Relaxed crystal structures

Nd3Pt4Zn4 (Immm), relaxed in r2SCAN:
{"group": "Immm", "cell": {"a": 4.104, "b": 7.405, "c": 14.311}, "sites": [["Nd", "2a", 0, 0, 0], ["Nd", "4j", 0.5, 0, 0.3731], ["Pt", "4h", 0, 0.198, 0.5], ["Pt", "4i", 0, 0, 0.2176], ["Zn", "8l", 0, 0.306, 0.3268]]}

SmZnGa (P63/mmc), relaxed in r2SCAN:
{"group": "P6_3/mmc", "cell": {"a": 4.399, "c": 7.548}, "sites": [["Sm", "2a", 0, 0, 0], ["Zn", "2c", "1/3", "2/3", 0.25], ["Ga", "2d", "1/3", "2/3", 0.75]]}

SmZnTl (P63/mmc), relaxed in r2SCAN:
{"group": "P6_3/mmc", "cell": {"a": 4.672, "c": 7.572}, "sites": [["Sm", "2a", 0, 0, 0], ["Zn", "2c", "1/3", "2/3", 0.25], ["Tl", "2d", "1/3", "2/3", 0.75]]}

CeZn2Al2 (I4/mmm), relaxed in r2SCAN:
{"group": "I4/mmm", "cell": {"a": 4.19, "c": 10.901}, "sites": [["Ce", "2a", 0, 0, 0], ["Zn", "4e", 0, 0, 0.388], ["Al", "4d", 0, 0.5, 0.25]]}
